Relaxed structures: Fm-3m LaSe(100) on P-3m1 SrMg2N2(0001)

3 cells of LaSe(100) on 5 of SrMg2N2(0001), with [001] along [1-100]; the film is strained by +2.6% and −1.3% in the plane and +0.1% along its normal. The learned potential PET-MAD placed the film on the substrate, for up to three pairs of terminations. DFT then relaxed up to 6 Å on each side of the interface, with the rest of the substrate held and the rest of the film rigid, and the same atoms of each slab alone.

The interface (12 La, 30 Mg, 30 N, 12 Se and 15 Sr atoms), relaxed in r2SCAN+rVV10:
99
Lattice="0 6.24 0 -9.0067 -3.12 0 0 0 43.2" pbc="T T F"
Mg -7.206 -2.079 6.831
Mg -5.405 1.041 6.831
Mg -1.802 1.041 6.831
Mg -3.603 4.161 6.831
Mg -0.001 4.161 6.831
N -5.404 -1.041 7.415
N -7.206 2.079 7.415
N -3.603 2.079 7.415
N 0 2.079 7.415
N -1.802 5.199 7.415
Sr -8.998 -3.114 9.185
Sr -7.196 0.006 9.185
Sr -3.594 0.006 9.185
Sr -5.395 3.126 9.185
Sr -1.792 3.126 9.185
N -7.203 -2.08 10.976
N -9.005 1.04 10.976
N -5.402 1.04 10.976
N -1.799 1.04 10.976
N -3.601 4.16 10.976
Mg -5.404 -1.04 11.525
Mg -7.205 2.08 11.525
Mg -3.603 2.08 11.525
Mg 0 2.08 11.525
Mg -1.801 5.2 11.525
Mg -7.205 -2.08 13.179
Mg -5.404 1.04 13.179
Mg -1.801 1.04 13.179
Mg -3.603 4.16 13.179
Mg 0 4.16 13.179
N -5.404 -1.04 13.741
N -7.205 2.08 13.741
N -3.603 2.08 13.741
N 0 2.08 13.741
N -1.801 5.2 13.741
Sr -7.205 0 15.519
Sr -3.603 0 15.519
Sr 0 0 15.519
Sr -5.404 3.12 15.519
Sr -1.801 3.12 15.519
N -7.205 -2.08 17.298
N -5.404 1.04 17.298
N -1.801 1.04 17.298
N -3.603 4.16 17.298
N 0 4.16 17.298
Mg -5.404 -1.04 17.859
Mg -7.205 2.08 17.859
Mg -3.603 2.08 17.859
Mg 0 2.08 17.859
Mg -1.801 5.2 17.859
Mg -7.205 -2.08 19.54
Mg -1.803 1.035 19.522
Mg -9.005 1.05 19.517
Mg -5.405 1.051 19.517
Mg -3.602 4.155 19.522
N -5.37 -1.028 20.078
N -7.205 2.095 20.054
N -3.585 2.066 20.125
N -0.034 2.091 20.078
N -1.819 5.186 20.125
Sr -7.205 0.033 21.81
Sr -3.66 0.006 21.869
Sr -0.01 0.003 21.883
Sr -5.394 3.123 21.886
Sr -1.746 3.128 21.866
N -7.206 -2.038 23.304
N -8.989 1.046 23.478
N -5.423 1.046 23.485
Mg -7.208 2.236 24.144
Mg -8.815 -0.97 24.245
Mg -5.595 -0.973 24.248
N -1.66 0.989 24.306
N -3.741 4.11 24.299
Mg -3.686 1.898 24.468
Mg -1.717 5.015 24.465
Se -7.202 -2.264 26.778
La -1.254 1.021 26.843
La -4.142 4.143 26.85
Se -4.225 1.015 26.97
Se -1.165 4.134 26.963
La -7.196 0.83 27.152
La -7.2 -2.091 29.909
La -4.216 0.981 30.025
Se -1.209 0.984 29.981
Se -4.19 4.103 29.983
La -1.186 4.104 30.022
Se -7.204 1.035 30.067
Se -7.204 -2.11 33.018
Se -4.202 1.01 33.018
Se -1.199 4.13 33.018
La -7.203 1.012 33.066
La -1.198 1.012 33.066
La -4.201 4.132 33.066
La -7.207 -2.104 35.913
La -4.204 1.016 35.913
La -1.202 4.136 35.913
Se -7.206 1.016 36.208
Se -1.201 1.016 36.208
Se -4.203 4.136 36.208

The strained slab of Fm-3m LaSe(100) alone (12 La and 12 Se atoms), relaxed in r2SCAN+rVV10:
24
Lattice="0 6.24 0 -9.0067 -3.12 0 0 0 22.4" pbc="T T F"
Se -7.202 -2.064 6.486
Se -4.199 1.056 6.486
Se -1.197 4.176 6.486
La -7.201 1.056 6.795
La -1.197 1.056 6.795
La -4.199 4.176 6.795
La -7.2 -2.067 9.619
La -4.198 1.053 9.619
La -1.196 4.173 9.619
Se -7.2 1.054 9.721
Se -1.196 1.054 9.721
Se -4.198 4.174 9.721
Se -7.2 -2.068 12.685
La -7.199 1.054 12.732
Se -4.198 1.052 12.685
La -1.195 1.054 12.732
La -4.197 4.174 12.732
Se -1.195 4.172 12.685
La -7.203 -2.063 15.579
La -4.201 1.057 15.579
La -1.198 4.177 15.579
Se -7.202 1.057 15.874
Se -1.197 1.057 15.874
Se -4.2 4.177 15.874
